Relaxed structures from a DFT study of interstitial H near the interface of Al2O3 on Al0.25Ga0.75N(0001)

They can include metastable forms and reference structures, such as a clean host or a free molecule. Learned potentials proposed many of the starting structures, and made any amorphous part.

A periodic cell (Al71Ga56H5N75O79, charge +1), relaxed in HSE06:
286
Lattice="11.4785 0 0 -0.4415 11.47 0 -0.3357 -0.4538 23.5157" pbc="T T T"
N 3.475 0.889 0.01
N 5.561 3.184 0.034
N 2.515 4.005 0.125
N 10.936 4.792 0.148
N 7.828 5.497 0.071
N 0.789 10.09 0.064
N 0.342 1.685 0.204
N 8.706 2.401 0.15
N 4.695 6.295 0.206
N 6.902 8.601 0.187
N 6.519 0.167 0.318
N 1.718 7.083 0.291
N 3.93 9.332 0.255
N 9.1 10.927 0.328
N 10.018 7.851 0.351
Al 5.158 1.462 0.727
Ga 2.168 2.181 0.728
Ga 7.333 3.721 0.691
Ga 10.458 2.998 0.766
Ga 4.307 4.468 0.773
Ga 1.211 5.258 0.825
Ga 9.551 6.003 0.827
Ga 6.524 6.771 0.784
Ga 2.552 10.629 0.763
Ga 10.942 11.342 0.811
Al 8.266 0.722 0.883
Al 3.47 7.578 0.855
Ga 0.339 8.355 0.863
Ga 8.644 9.105 0.911
Al 5.647 9.841 0.865
N 5.155 1.398 2.668
N 2.138 2.172 2.7
N 10.499 2.97 2.712
N 7.381 3.729 2.686
N 4.301 4.493 2.727
N 6.506 6.802 2.736
N 3.383 7.563 2.738
N 5.643 9.894 2.748
N 2.536 10.672 2.72
N 8.225 0.686 2.759
N 1.225 5.304 2.769
N 9.594 6.015 2.773
N 0.378 8.31 2.799
N 8.706 9.096 2.822
N 10.934 11.373 2.751
Al 6.486 0.186 3.335
Al 3.428 0.934 3.334
Ga 5.623 3.196 3.319
Ga 2.536 3.977 3.348
Ga 3.852 9.369 3.348
Ga 0.351 1.699 3.355
Ga 8.717 2.478 3.354
Ga 10.933 4.747 3.385
Ga 7.813 5.505 3.36
Ga 4.737 6.287 3.354
Al 1.667 7.048 3.38
Ga 10.052 7.811 3.385
Ga 6.935 8.582 3.407
Ga 0.794 10.119 3.398
Ga 9.148 10.894 3.393
N 6.51 0.18 5.235
N 3.394 0.899 5.251
N 0.303 1.724 5.311
N 8.771 2.479 5.31
N 5.634 3.217 5.276
N 2.534 3.978 5.299
N 10.915 4.708 5.342
N 7.798 5.546 5.311
N 4.782 6.316 5.31
N 1.653 7.037 5.277
N 10.024 7.841 5.335
N 3.828 9.388 5.297
N 0.814 10.129 5.342
N 9.162 10.842 5.344
N 6.976 8.564 5.355
Ga 8.274 0.683 5.916
Ga 5.167 1.431 5.891
Ga 2.087 2.194 5.939
Al 10.493 2.959 5.94
Ga 7.405 3.736 5.912
Ga 4.31 4.508 5.887
Ga 1.212 5.255 5.946
Ga 9.592 6.029 5.915
Al 6.518 6.809 5.906
Ga 3.417 7.583 5.913
Ga 0.337 8.329 5.933
Al 8.722 9.089 5.926
Ga 5.621 9.87 5.906
Al 2.541 10.633 5.916
Ga 11.379 -0.079 5.955
N 5.158 1.448 7.843
N 4.265 4.497 7.83
N 6.525 6.81 7.795
N 8.743 9.104 7.823
N 2.561 10.608 7.816
N -0.063 -0.047 7.913
N 8.278 0.709 7.873
N 2.055 2.229 7.92
N 10.491 2.906 7.853
N 7.433 3.705 7.865
N 1.243 5.226 7.925
N 9.609 6.017 7.857
N 3.423 7.622 7.868
N 0.343 8.317 7.884
N 5.578 9.877 7.853
Al 8.741 2.45 8.448
Ga 5.626 3.237 8.426
Ga 4.752 6.3 8.405
Ga 6.952 8.622 8.429
Ga 6.498 0.191 8.485
Ga 3.397 0.92 8.489
Al 0.325 1.693 8.528
Al 2.566 3.973 8.469
Ga 10.896 4.721 8.489
Ga 7.833 5.528 8.457
Ga 1.671 7.051 8.501
Ga 10.049 7.799 8.49
Al 3.851 9.38 8.456
Ga 0.804 10.099 8.521
Ga 9.188 10.893 8.485
N 8.769 2.468 10.334
N 4.763 6.279 10.329
N 6.463 0.201 10.444
N 5.61 3.271 10.365
N 2.648 3.982 10.389
N 7.804 5.546 10.409
N 10.054 7.77 10.44
N 6.931 8.702 10.369
N 3.85 9.414 10.354
N 9.213 10.894 10.434
N 3.38 0.888 10.461
N 0.306 1.69 10.487
N 10.858 4.701 10.461
N 1.684 7.019 10.488
N 0.848 10.051 10.489
Ga 7.41 3.723 10.903
Ga 1.215 5.187 10.88
Ga 6.497 6.873 10.949
Ga 3.49 7.601 10.948
Ga 5.139 1.508 10.997
Ga 2.1 2.217 11.018
Al 10.446 2.933 11.019
Al 4.388 4.557 10.963
Ga 8.742 9.12 10.975
Al 5.587 9.913 10.978
Ga 8.275 0.688 11.051
Ga 9.531 6.024 11.146
Ga 0.334 8.265 11.119
Al 2.553 10.602 11.091
Ga -0.063 -0.177 11.16
H 8.283 0.703 12.592
O 7.376 3.413 12.749
O 4.749 4.745 12.736
O 1.062 4.932 12.721
O 6.578 7.353 12.725
O 5.317 9.927 12.723
O 4.803 2.005 12.827
O 3.884 7.496 12.755
O 9.056 8.994 12.806
O 10.415 2.953 12.855
O 2.586 10.794 12.888
O 1.941 2.373 12.971
O 9.001 6.155 12.993
O 0.229 7.894 13.022
O -0.247 10.748 12.978
Al 8.135 7.691 13.533
Al 0.564 3.414 13.584
Al 5.736 3.383 13.611
Al 4.03 6.045 13.738
Al 0.83 6.374 13.721
Al 5.307 8.325 13.68
Al 8.778 2.894 13.776
Al 4.155 10.76 13.836
Al 10.566 9.224 13.912
Al 3.404 2.117 13.955
Al 1.15 11.155 14.159
O 8.727 1.31 14.62
O 2.422 6.139 14.563
O -0.36 5.604 14.713
O 6.935 8.579 14.748
O 5.576 0.412 14.812
O 4.218 3.474 14.841
Al 9.331 5.789 14.758
O 5.074 6.769 14.928
O 4.228 9.319 14.864
O 3.148 0.652 14.967
O 9.505 7.664 14.993
O 0.471 0.815 15.052
O 6.784 2.939 15.068
O 9.132 4.02 15.071
O 0.745 9.664 15.109
O 9.487 10.214 15.107
Al 10.192 0.462 15.243
O 0.737 3.362 15.337
Al 7.08 1.095 15.427
O 7.543 5.872 15.558
Al 8.004 9.559 15.811
Al 6.495 7.253 16
Al 7.54 4.162 16.199
Al 4.543 0.746 16.349
Al -0.232 4.678 16.253
Al 2.532 6.329 16.296
O 7.287 11.03 16.393
Al 0.55 1.934 16.552
Al 4.416 3.819 16.585
Al 4.014 9.036 16.554
O 2.489 8.068 16.69
O 10.325 1.286 16.773
Al 0.985 9.141 16.753
O 9.8 5.755 16.896
O 0.903 5.95 16.877
Al 9.577 7.513 16.906
O 6.171 1.353 17.023
O 7.944 8.218 16.991
O 3.821 2.246 17.124
O 5.974 4.397 17.243
O 3.344 5.103 17.248
O 5.283 7.94 17.213
O 10.833 8.716 17.307
O 3.951 10.661 17.296
O -0.201 3.417 17.544
O 8.533 3.727 17.665
H 1.021 6.069 17.84
Al 7.173 0.293 17.922
O 1.516 1.325 17.984
Al 9.623 2.382 17.953
O 1.56 9.8 18.342
O 8.496 1.114 18.64
Al 9.076 5.264 18.585
Al 3.233 2.228 18.791
O 9.684 7.18 18.933
Al 5.058 7.595 18.942
Al 10.257 9.188 18.989
Al 1.513 -0.089 19.095
Al 5.888 4.551 19.066
O 5.897 10.717 19.078
O 2.083 3.604 19.182
O 3.718 8.73 19.236
O 8.674 10.032 19.212
Al 4.078 10.575 19.217
O -0.639 10.91 19.164
Al 0.261 3.391 19.343
Al 2.966 5.183 19.262
O 4.645 5.932 19.294
O 1.621 6.536 19.27
O 3.383 0.526 19.466
O 10.565 2.067 19.478
O 4.735 3.231 19.517
O 10.65 4.888 19.479
Al 1.929 8.374 19.517
Al 9.844 0.389 19.562
O 7.526 5.122 19.584
Al 7.099 9.615 19.726
Al -0.265 6.61 19.796
O 6.477 8.028 19.805
O 0.119 8.431 19.973
O 1.576 -0.362 21.009
O 6.698 2.031 21.201
O 0.533 3.561 21.217
O 3.023 5.054 21.164
O 3.962 10.523 21.179
O 9.275 0.532 21.284
O 2.041 8.558 21.334
O 3.38 2.211 21.422
Al 5.202 2.863 21.432
O 5.77 4.687 21.412
Al 3.165 0.377 21.548
O 8.927 3.772 21.48
Al 7.571 5.046 21.533
O 10.77 6.283 21.512
O 7.218 9.682 21.495
O 7.985 6.846 21.615
O 4.803 7.562 21.591
O 10.002 9.193 21.622
Al 0.466 9.513 21.64
Al 8.311 2.042 21.772
Al 2.223 3.564 21.767
Al 10.573 4.455 21.775
Al 6.6 8.002 21.76
Al 4.451 5.82 21.863
Al 3.652 8.921 21.91
Al 8.73 10.4 22.026
Al 9.58 7.471 22.051
H -0.005 1.209 22.701
H 6.214 -0.312 22.81
H 1.355 6.652 22.788

A periodic cell (Al71Ga56H5N75O79, net moment 1 μB), relaxed in HSE06:
286
Lattice="11.4785 0 0 -0.4415 11.47 0 -0.3357 -0.4538 23.5157" pbc="T T T"
N 3.483 0.884 0.018
N 5.568 3.179 0.046
N 2.523 3.998 0.125
N 10.944 4.793 0.125
N 7.835 5.494 0.075
N 0.796 10.09 0.068
N 0.35 1.682 0.208
N 8.717 2.397 0.161
N 4.703 6.29 0.208
N 6.912 8.594 0.192
N 6.527 0.163 0.324
N 1.727 7.081 0.288
N 10.032 7.843 0.336
N 3.938 9.328 0.255
N 9.107 10.921 0.334
Al 5.165 1.458 0.731
Ga 2.176 2.178 0.729
Ga 7.341 3.717 0.693
Ga 10.469 3.004 0.759
Ga 4.313 4.464 0.772
Ga 1.216 5.254 0.811
Ga 9.563 5.999 0.815
Ga 6.53 6.764 0.785
Ga 2.559 10.623 0.763
Ga 10.95 11.339 0.812
Al 8.275 0.718 0.887
Al 3.479 7.573 0.852
Ga 0.348 8.352 0.858
Ga 8.658 9.094 0.905
Al 5.655 9.836 0.865
N 5.162 1.396 2.676
N 2.145 2.171 2.704
N 10.507 2.971 2.712
N 7.389 3.727 2.692
N 4.307 4.492 2.731
N 6.514 6.8 2.74
N 3.39 7.562 2.739
N 2.543 10.671 2.724
N 8.233 0.684 2.765
N 1.232 5.304 2.763
N 9.603 6.014 2.769
N 0.385 8.309 2.799
N 8.716 9.092 2.821
N 5.651 9.892 2.751
N 10.94 11.372 2.755
Al 6.493 0.185 3.341
Al 3.434 0.933 3.34
Ga 5.63 3.195 3.323
Ga 2.542 3.978 3.348
Ga 0.357 1.7 3.358
Ga 8.726 2.477 3.357
Ga 10.942 4.749 3.384
Ga 7.823 5.504 3.361
Ga 4.745 6.285 3.356
Al 1.674 7.047 3.378
Ga 10.06 7.808 3.386
Ga 6.944 8.581 3.408
Ga 3.859 9.368 3.35
Ga 0.801 10.118 3.401
Ga 9.155 10.892 3.396
N 6.516 0.182 5.242
N 3.399 0.902 5.257
N 0.308 1.726 5.316
N 8.778 2.48 5.316
N 5.639 3.218 5.282
N 2.539 3.981 5.3
N 10.922 4.71 5.343
N 7.806 5.547 5.314
N 4.789 6.318 5.313
N 1.66 7.039 5.277
N 10.03 7.841 5.336
N 3.834 9.391 5.301
N 0.82 10.132 5.346
N 9.168 10.843 5.348
N 6.983 8.566 5.359
Ga 8.28 0.684 5.925
Ga 5.17 1.433 5.902
Ga 2.092 2.198 5.948
Al 10.499 2.962 5.948
Ga 7.41 3.737 5.918
Ga 4.314 4.51 5.894
Ga 9.6 6.029 5.923
Al 6.526 6.809 5.912
Ga 3.425 7.586 5.917
Ga 0.343 8.331 5.938
Al 8.73 9.089 5.932
Ga 5.627 9.873 5.915
Al 2.547 10.636 5.926
Ga 11.385 -0.076 5.963
Ga 1.218 5.258 5.951
N 4.268 4.502 7.836
N 6.533 6.813 7.799
N 8.751 9.105 7.828
N 2.566 10.616 7.827
N -0.058 -0.043 7.921
N 8.283 0.713 7.885
N 5.158 1.451 7.853
N 2.057 2.238 7.925
N 10.497 2.913 7.859
N 7.436 3.706 7.87
N 1.25 5.235 7.926
N 9.617 6.017 7.865
N 3.433 7.63 7.869
N 0.347 8.323 7.886
N 5.584 9.883 7.863
Ga 5.626 3.241 8.439
Ga 4.758 6.306 8.415
Ga 6.96 8.624 8.438
Ga 6.499 0.199 8.502
Ga 3.393 0.931 8.511
Al 0.329 1.699 8.542
Al 8.748 2.457 8.459
Al 2.569 3.981 8.485
Ga 10.91 4.726 8.508
Ga 7.841 5.528 8.468
Ga 1.679 7.061 8.507
Ga 10.057 7.799 8.504
Al 3.856 9.386 8.469
Ga 0.808 10.102 8.534
Ga 9.193 10.893 8.498
N 8.778 2.48 10.342
N 4.772 6.287 10.336
N 5.606 3.276 10.375
N 2.65 3.998 10.397
N 7.812 5.542 10.417
N 6.941 8.706 10.373
N 3.855 9.425 10.367
N 9.216 10.892 10.444
N 6.461 0.214 10.465
N 3.364 0.906 10.481
N 0.304 1.695 10.493
N 10.881 4.709 10.478
N 1.697 7.045 10.476
N 10.061 7.766 10.45
N 0.851 10.056 10.499
Ga 7.406 3.723 10.919
Ga 1.235 5.224 10.914
Ga 5.122 1.521 11.027
Al 10.459 2.944 11.043
Al 4.387 4.568 10.982
Ga 6.508 6.874 10.96
Ga 3.497 7.607 10.971
Ga 8.751 9.116 10.998
Al 5.596 9.915 10.986
Ga 8.284 0.697 11.053
Ga 2.082 2.249 11.069
Ga 0.341 8.265 11.141
Al 2.553 10.614 11.108
Ga -0.057 -0.168 11.173
Ga 9.542 6.015 11.17
H 8.325 0.725 12.593
O 4.757 4.756 12.746
O 1.143 5.061 12.74
O 6.617 7.355 12.725
O 5.34 9.909 12.728
O 4.74 2.025 12.848
O 7.342 3.367 12.754
O 3.894 7.481 12.772
O 9.084 8.972 12.821
O 10.404 2.993 12.867
O 2.6 10.803 12.905
O 1.877 2.472 12.989
O 9.003 6.109 13.003
O 0.232 7.909 13.04
O -0.233 10.762 12.982
Al 5.7 3.378 13.629
Al 8.178 7.657 13.556
Al 8.764 2.847 13.749
Al 0.5 3.621 13.67
Al 5.336 8.296 13.693
Al 4.021 6.033 13.783
Al 4.171 10.732 13.827
Al 0.828 6.434 13.866
Al 10.605 9.231 13.921
Al 3.324 2.181 13.98
Al 1.151 11.188 14.186
O 8.697 1.276 14.623
O -0.38 5.306 14.586
O 2.459 6.117 14.646
O 5.547 0.395 14.817
Al 9.318 5.695 14.789
O 6.97 8.564 14.754
O 4.169 3.527 14.853
O 5.12 6.778 14.911
O 4.248 9.305 14.866
O 3.098 0.71 14.992
O 9.545 7.577 14.99
O 0.437 0.807 15.066
O 6.698 2.904 15.089
O 9.025 3.945 15.064
O 0.762 9.695 15.114
O 9.492 10.188 15.113
Al 10.171 0.444 15.262
Al 7.05 1.078 15.433
O 0.836 3.337 15.403
O 7.524 5.838 15.57
H 0.493 7.092 15.76
Al 8.017 9.54 15.832
Al 6.516 7.239 16.009
Al 7.501 4.124 16.199
Al -0.15 4.677 16.306
Al 4.517 0.748 16.352
Al 2.435 6.329 16.396
O 7.284 11.009 16.402
Al 0.554 1.913 16.559
Al 4.371 3.838 16.597
Al 4.035 9.027 16.556
O 2.534 8.075 16.737
Al 0.981 9.07 16.73
O 10.311 1.273 16.788
O 9.785 5.689 16.825
O 0.805 6.045 16.869
Al 9.614 7.466 16.905
O 6.158 1.325 17.034
O 7.974 8.183 16.988
O 3.822 2.252 17.144
O 5.308 7.937 17.225
O 5.94 4.393 17.252
O 3.292 5.094 17.303
O 10.798 8.751 17.298
O 3.954 10.656 17.298
O -0.206 3.394 17.564
O 8.506 3.703 17.675
Al 7.169 0.275 17.927
O 1.513 1.317 18
Al 9.613 2.373 17.962
O 1.548 9.78 18.338
Al 9.084 5.239 18.57
O 8.487 1.095 18.654
Al 3.258 2.225 18.819
O 9.713 7.098 18.867
Al 5.059 7.581 18.948
Al 10.281 9.209 18.968
Al 1.522 -0.105 19.088
Al 5.884 4.54 19.071
O 5.903 10.697 19.086
O 2.098 3.584 19.221
O 8.684 10.01 19.224
Al 4.085 10.563 19.216
O -0.636 10.919 19.179
Al 0.272 3.355 19.349
Al 2.922 5.211 19.253
O 4.642 5.919 19.314
O 1.666 6.553 19.346
O 3.732 8.729 19.264
O 3.392 0.512 19.47
O 10.551 2.054 19.492
O 4.775 3.19 19.542
O 10.644 4.837 19.506
Al 1.932 8.361 19.516
Al 9.842 0.383 19.573
O 7.527 5.111 19.585
Al -0.201 6.57 19.714
Al 7.107 9.597 19.729
O 6.482 8.011 19.815
O 0.104 8.42 19.958
O 1.579 -0.362 21.013
O 6.704 2 21.231
O 0.537 3.523 21.228
O 3.033 5.035 21.178
O 3.975 10.523 21.193
O 9.279 0.521 21.297
O 2.037 8.576 21.34
O 3.392 2.193 21.43
Al 5.213 2.849 21.427
O 5.781 4.675 21.425
Al 3.171 0.365 21.549
O 8.925 3.761 21.486
Al 7.58 5.04 21.522
O 10.797 6.281 21.47
O 7.227 9.669 21.5
O 8.003 6.839 21.614
O 4.81 7.554 21.604
O 10.014 9.191 21.634
Al 0.466 9.51 21.632
Al 10.581 4.457 21.726
Al 8.32 2.033 21.781
Al 2.231 3.549 21.757
Al 6.611 7.989 21.762
Al 4.457 5.808 21.856
Al 3.656 8.916 21.903
Al 9.612 7.456 22.026
Al 8.737 10.388 22.031
H 0.006 1.207 22.704
H 6.22 -0.31 22.816
H 1.362 6.651 22.785

A periodic cell (Al71Ga56H5N75O79, net moment 1 μB), relaxed in HSE06:
286
Lattice="11.4785 0 0 -0.4415 11.47 0 -0.3357 -0.4538 23.5157" pbc="T T T"
N 3.481 0.889 0.024
N 5.563 3.184 0.051
N 2.518 3.999 0.127
N 10.94 4.795 0.131
N 7.829 5.499 0.078
N 0.789 10.09 0.067
N 0.345 1.684 0.21
N 8.707 2.408 0.174
N 4.698 6.291 0.208
N 6.905 8.595 0.202
N 6.522 0.168 0.33
N 1.723 7.082 0.288
N 10.025 7.848 0.339
N 3.932 9.331 0.255
N 9.101 10.926 0.336
Al 5.162 1.462 0.734
Ga 2.172 2.179 0.73
Ga 7.332 3.725 0.699
Ga 10.464 3.006 0.763
Ga 4.308 4.467 0.773
Ga 1.212 5.256 0.813
Ga 9.557 6.003 0.817
Ga 6.524 6.767 0.788
Al 3.475 7.576 0.85
Ga 2.554 10.625 0.761
Ga 10.944 11.34 0.81
Al 8.27 0.723 0.89
Ga 0.343 8.353 0.857
Ga 8.651 9.099 0.907
Al 5.649 9.84 0.867
N 5.159 1.395 2.68
N 2.142 2.169 2.706
N 10.504 2.969 2.715
N 7.384 3.728 2.697
N 4.303 4.491 2.733
N 6.509 6.798 2.743
N 3.387 7.56 2.738
N 2.539 10.669 2.724
N 8.229 0.683 2.768
N 1.228 5.302 2.765
N 9.599 6.013 2.771
N 0.382 8.306 2.798
N 8.712 9.091 2.823
N 5.646 9.891 2.753
N 10.937 11.37 2.754
Al 6.49 0.183 3.34
Al 3.431 0.93 3.338
Ga 5.626 3.194 3.325
Ga 2.538 3.975 3.349
Ga 3.855 9.365 3.348
Ga 0.354 1.697 3.357
Ga 8.722 2.477 3.356
Ga 10.938 4.747 3.384
Ga 7.819 5.504 3.362
Ga 4.74 6.283 3.356
Al 1.671 7.044 3.377
Ga 10.057 7.806 3.384
Ga 6.94 8.578 3.407
Ga 0.798 10.115 3.398
Ga 9.152 10.89 3.394
N 6.514 0.176 5.241
N 3.398 0.895 5.257
N 0.306 1.72 5.316
N 8.776 2.475 5.316
N 5.638 3.212 5.284
N 2.537 3.973 5.302
N 10.921 4.704 5.344
N 7.803 5.542 5.315
N 4.787 6.311 5.314
N 1.658 7.031 5.277
N 10.029 7.835 5.335
N 3.832 9.383 5.299
N 0.819 10.124 5.344
N 9.166 10.837 5.347
N 6.981 8.559 5.358
Ga 8.28 0.678 5.921
Ga 5.17 1.427 5.898
Ga 2.091 2.189 5.945
Al 10.498 2.955 5.947
Ga 7.409 3.732 5.918
Ga 4.313 4.503 5.893
Ga 9.598 6.023 5.92
Al 6.523 6.803 5.911
Ga 3.422 7.578 5.916
Ga 0.342 8.324 5.935
Al 8.728 9.083 5.929
Ga 5.625 9.865 5.91
Al 2.545 10.628 5.921
Ga 11.383 -0.084 5.959
Ga 1.216 5.25 5.951
N 5.162 1.442 7.85
N 4.269 4.49 7.836
N 6.531 6.802 7.8
N 8.75 9.096 7.825
N 2.567 10.601 7.821
N -0.057 -0.054 7.916
N 8.283 0.702 7.878
N 2.059 2.223 7.926
N 10.497 2.901 7.859
N 7.438 3.699 7.871
N 1.249 5.22 7.928
N 9.616 6.008 7.86
N 3.43 7.615 7.87
N 0.349 8.309 7.883
N 5.583 9.871 7.856
Ga 5.629 3.231 8.437
Ga 4.757 6.293 8.415
Ga 6.958 8.615 8.435
Ga 6.503 0.184 8.493
Ga 3.4 0.913 8.5
Al 0.33 1.685 8.538
Al 8.746 2.443 8.457
Al 2.571 3.967 8.479
Ga 10.903 4.716 8.503
Ga 7.841 5.522 8.468
Ga 1.677 7.045 8.508
Ga 10.057 7.789 8.497
Al 3.856 9.373 8.464
Ga 0.809 10.09 8.528
Ga 9.194 10.885 8.492
N 8.775 2.46 10.341
N 4.77 6.269 10.338
N 5.614 3.264 10.375
N 2.654 3.975 10.396
N 7.813 5.538 10.419
N 10.063 7.756 10.44
N 6.936 8.695 10.369
N 3.856 9.405 10.36
N 9.219 10.884 10.436
N 6.468 0.193 10.45
N 3.382 0.879 10.47
N 0.31 1.681 10.493
N 10.868 4.695 10.474
N 1.694 7.014 10.485
N 0.854 10.039 10.49
Ga 7.416 3.715 10.916
Ga 1.225 5.187 10.898
Ga 5.142 1.499 11.009
Ga 2.102 2.212 11.036
Al 10.453 2.927 11.031
Al 4.392 4.55 10.983
Ga 6.504 6.866 10.959
Ga 3.496 7.591 10.965
Ga 8.75 9.106 10.979
Al 5.592 9.903 10.99
Ga 8.283 0.676 11.06
Ga 0.34 8.252 11.134
Al 2.556 10.589 11.104
Ga -0.055 -0.192 11.176
Ga 9.538 6.018 11.177
H 8.292 0.683 12.599
O 1.101 4.946 12.734
O 6.588 7.354 12.725
O 5.318 9.916 12.73
O 4.799 1.996 12.832
O 7.377 3.399 12.757
O 4.751 4.737 12.754
O 3.885 7.482 12.768
O 9.073 8.961 12.792
O 10.418 2.959 12.86
O 2.587 10.769 12.896
O 1.94 2.381 12.977
O 9.002 6.136 13.015
O 0.242 7.866 13.019
O -0.234 10.724 12.975
Al 8.144 7.681 13.547
Al 0.565 3.44 13.596
Al 5.734 3.37 13.627
Al 5.32 8.313 13.702
Al 8.781 2.897 13.794
Al 4.035 6.039 13.768
Al 0.856 6.375 13.77
Al 4.153 10.745 13.849
Al 10.572 9.193 13.94
Al 3.396 2.099 13.966
Al 1.139 11.105 14.189
O 8.728 1.309 14.622
O 2.446 6.112 14.611
O -0.355 5.541 14.69
O 5.584 0.4 14.814
Al 9.343 5.795 14.808
O 6.948 8.578 14.751
O 4.225 3.445 14.855
O 5.107 6.77 14.923
O 4.232 9.308 14.874
O 3.152 0.625 14.969
O 9.52 7.674 14.994
O 9.444 10.22 15.039
O 0.466 0.772 15.074
O 6.791 2.933 15.074
O 9.144 4.008 15.095
O 0.698 9.611 15.113
Al 10.181 0.441 15.253
O 0.738 3.311 15.341
Al 7.088 1.08 15.433
O 7.545 5.858 15.557
Al 8.026 9.539 15.832
Al 6.514 7.254 16.019
Al 7.545 4.159 16.208
Al -0.237 4.618 16.244
Al 4.548 0.723 16.357
Al 2.519 6.282 16.367
O 7.306 11.018 16.414
Al 0.539 1.891 16.563
Al 4.431 3.788 16.6
Al 3.993 9.013 16.563
O 2.527 8.015 16.727
O 10.307 1.255 16.79
Al 0.826 8.969 16.767
O 0.942 5.768 16.948
O 9.815 5.768 16.863
O 6.178 1.342 17.021
H 0.464 6.668 16.982
Al 9.615 7.56 16.961
O 7.926 8.176 16.991
O 3.827 2.218 17.137
O 5.289 7.937 17.225
O 5.984 4.378 17.252
O 3.377 5.062 17.279
O 10.551 9.048 17.323
O 3.958 10.647 17.305
O -0.222 3.372 17.544
O 8.543 3.74 17.671
Al 7.182 0.293 17.931
O 1.508 1.314 17.998
Al 9.623 2.384 17.959
O 1.506 9.768 18.32
Al 9.093 5.279 18.579
O 8.482 1.137 18.664
Al 3.238 2.22 18.804
O 9.71 7.149 18.899
Al 5.054 7.597 18.948
Al 1.513 -0.111 19.091
Al 5.887 4.553 19.071
Al 10.232 9.282 19.05
O 5.888 10.742 19.096
O 2.093 3.593 19.197
Al 2.927 5.212 19.248
Al 4.078 10.574 19.215
Al 0.268 3.388 19.335
O 4.644 5.931 19.314
O 3.723 8.744 19.261
O 8.643 10.085 19.308
O -0.647 10.969 19.288
O 1.666 6.561 19.361
O 3.382 0.513 19.469
O 10.541 2.096 19.505
O 4.766 3.203 19.529
O 10.654 4.871 19.492
Al 1.921 8.371 19.499
Al 9.824 0.436 19.614
O 7.529 5.13 19.585
Al -0.202 6.602 19.737
O 6.467 8.047 19.825
Al 7.065 9.644 19.77
O 0.096 8.448 19.974
O 1.599 -0.364 21.03
O 6.697 2.019 21.233
O 0.539 3.548 21.222
O 3.036 5.031 21.174
O 3.981 10.529 21.197
O 9.264 0.556 21.331
O 2.036 8.574 21.336
O 3.391 2.199 21.429
Al 5.203 2.861 21.417
O 5.779 4.683 21.42
O 8.922 3.779 21.492
Al 7.575 5.053 21.524
O 10.786 6.291 21.481
O 7.188 9.694 21.538
Al 3.177 0.37 21.554
O 7.989 6.852 21.619
O 4.803 7.557 21.609
O 9.991 9.199 21.629
Al 0.471 9.516 21.63
Al 10.58 4.467 21.734
Al 8.307 2.057 21.798
Al 2.228 3.553 21.761
Al 6.597 8 21.773
Al 4.453 5.813 21.855
Al 3.649 8.921 21.9
Al 9.598 7.467 22.031
Al 8.72 10.404 22.029
H 0 1.209 22.706
H 6.216 -0.311 22.822
H 1.358 6.653 22.785
